Relaxed crystal structures

Eu3PbN (Pm-3m), relaxed in r2SCAN+rVV10:
{"group": "Pm-3m", "cell": {"a": 5.015}, "sites": [["Eu", "3c", 0, 0.5, 0.5], ["Pb", "1a", 0, 0, 0], ["N", "1b", 0.5, 0.5, 0.5]]}

Lu3InN (Pm-3m), relaxed in r2SCAN+rVV10:
{"group": "Pm-3m", "cell": {"a": 4.638}, "sites": [["Lu", "3c", 0, 0.5, 0.5], ["In", "1a", 0, 0, 0], ["N", "1b", 0.5, 0.5, 0.5]]}

Hf3InN (Pm-3m), relaxed in r2SCAN+rVV10:
{"group": "Pm-3m", "cell": {"a": 4.439}, "sites": [["Hf", "3c", 0, 0.5, 0.5], ["In", "1a", 0, 0, 0], ["N", "1b", 0.5, 0.5, 0.5]]}

Hf3AlN (Cmcm), relaxed in r2SCAN+rVV10:
{"group": "Cmcm", "cell": {"a": 3.3, "b": 11.311, "c": 8.835}, "sites": [["Hf", "4c", 0, 0.0434, 0.25], ["Hf", "8f", 0, 0.3712, 0.0422], ["Al", "4c", 0, 0.7469, 0.25], ["N", "4a", 0, 0, 0]]}

Hf3NiN (Cmcm), relaxed in r2SCAN+rVV10:
{"group": "Cmcm", "cell": {"a": 3.252, "b": 10.929, "c": 8.627}, "sites": [["Hf", "4c", 0, 0.0633, 0.25], ["Hf", "8f", 0, 0.3669, 0.0617], ["Ni", "4c", 0, 0.7505, 0.25], ["N", "4a", 0, 0, 0]]}

Ta3BN (Cmcm), relaxed in r2SCAN+rVV10:
{"group": "Cmcm", "cell": {"a": 3.197, "b": 10.073, "c": 7.733}, "sites": [["Ta", "4c", 0, 0.0755, 0.25], ["Ta", "8f", 0, 0.3565, 0.0654], ["B", "4c", 0, 0.7395, 0.25], ["N", "4a", 0, 0, 0]]}

Ta3CN (Cmcm), relaxed in r2SCAN+rVV10:
{"group": "Cmcm", "cell": {"a": 2.998, "b": 10.339, "c": 7.837}, "sites": [["Ta", "4c", 0, 0.0957, 0.25], ["Ta", "8f", 0, 0.3588, 0.0736], ["C", "4c", 0, 0.7568, 0.25], ["N", "4a", 0, 0, 0]]}

Ta3CN (P3m1), relaxed in r2SCAN+rVV10:
{"group": "P3m1", "cell": {"a": 3.032, "c": 7.842}, "sites": [["Ta", "1a", 0, 0, 0], ["C", "1c", "2/3", "1/3", 0.1607], ["Ta", "1b", "1/3", "2/3", 0.3286], ["N", "1c", "2/3", "1/3", 0.5197], ["Ta", "1b", "1/3", "2/3", 0.6944]]}

Ta3BN (Pnma), no spin, relaxed in r2SCAN+rVV10:
{"group": "Pnma", "cell": {"a": 5.972, "b": 7.826, "c": 5.319}, "sites": [["Ta", "4c", 0.0313, 0.25, 0.8459], ["Ta", "8d", 0.1789, 0.0643, 0.3418], ["B", "4c", 0.8778, 0.25, 0.4457], ["N", "4a", 0, 0, 0]]}

Ta3CN (Pnma), no spin, relaxed in r2SCAN+rVV10:
{"group": "Pnma", "cell": {"a": 5.758, "b": 7.906, "c": 5.34}, "sites": [["Ta", "4c", 0.0402, 0.25, 0.8162], ["Ta", "8d", 0.183, 0.0733, 0.3283], ["C", "4c", 0.882, 0.25, 0.4305], ["N", "4a", 0, 0, 0]]}

Ta3BN (Pnma), relaxed in r2SCAN+rVV10:
{"group": "Pnma", "cell": {"a": 5.972, "b": 7.826, "c": 5.319}, "sites": [["Ta", "4c", 0.0313, 0.25, 0.8459], ["Ta", "8d", 0.1789, 0.0643, 0.3418], ["B", "4c", 0.8778, 0.25, 0.4457], ["N", "4a", 0, 0, 0]]}

Ta3BN (Pnma), relaxed in PBE:
{"group": "Pnma", "cell": {"a": 6.007, "b": 7.883, "c": 5.351}, "sites": [["Ta", "4c", 0.0323, 0.25, 0.8449], ["Ta", "8d", 0.1795, 0.0648, 0.3405], ["B", "4c", 0.8788, 0.25, 0.4463], ["N", "4a", 0, 0, 0]]}

U3BN (Cmcm), relaxed in r2SCAN+rVV10:
{"group": "Cmcm", "cell": {"a": 3.595, "b": 11.502, "c": 8.144}, "sites": [["U", "4c", 0, 0.0856, 0.25], ["U", "8f", 0, 0.3573, 0.0864], ["B", "4c", 0, 0.7413, 0.25], ["N", "4a", 0, 0, 0]]}

Hf3WN (Cmcm), relaxed in r2SCAN+rVV10:
{"group": "Cmcm", "cell": {"a": 3.186, "b": 12.175, "c": 8.573}, "sites": [["Hf", "4c", 0, 0.0374, 0.25], ["Hf", "8f", 0, 0.3701, 0.0416], ["W", "4c", 0, 0.732, 0.25], ["N", "4a", 0, 0, 0]]}

Ta3BN (Pnma), relaxed in r2SCAN:
{"group": "Pnma", "cell": {"a": 5.983, "b": 7.841, "c": 5.332}, "sites": [["Ta", "4c", 0.0313, 0.25, 0.846], ["Ta", "8d", 0.179, 0.0644, 0.3416], ["B", "4c", 0.878, 0.25, 0.446], ["N", "4a", 0, 0, 0]]}

Ta3CN (P63mc), relaxed in r2SCAN+rVV10:
{"group": "P6_3mc", "cell": {"a": 3.053, "c": 15.321}, "sites": [["Ta", "2b", "1/3", "2/3", 0], ["Ta", "2b", "1/3", "2/3", 0.669], ["Ta", "2b", "1/3", "2/3", 0.3456], ["C", "2a", 0, 0, 0.0825], ["N", "2a", 0, 0, 0.2614]]}
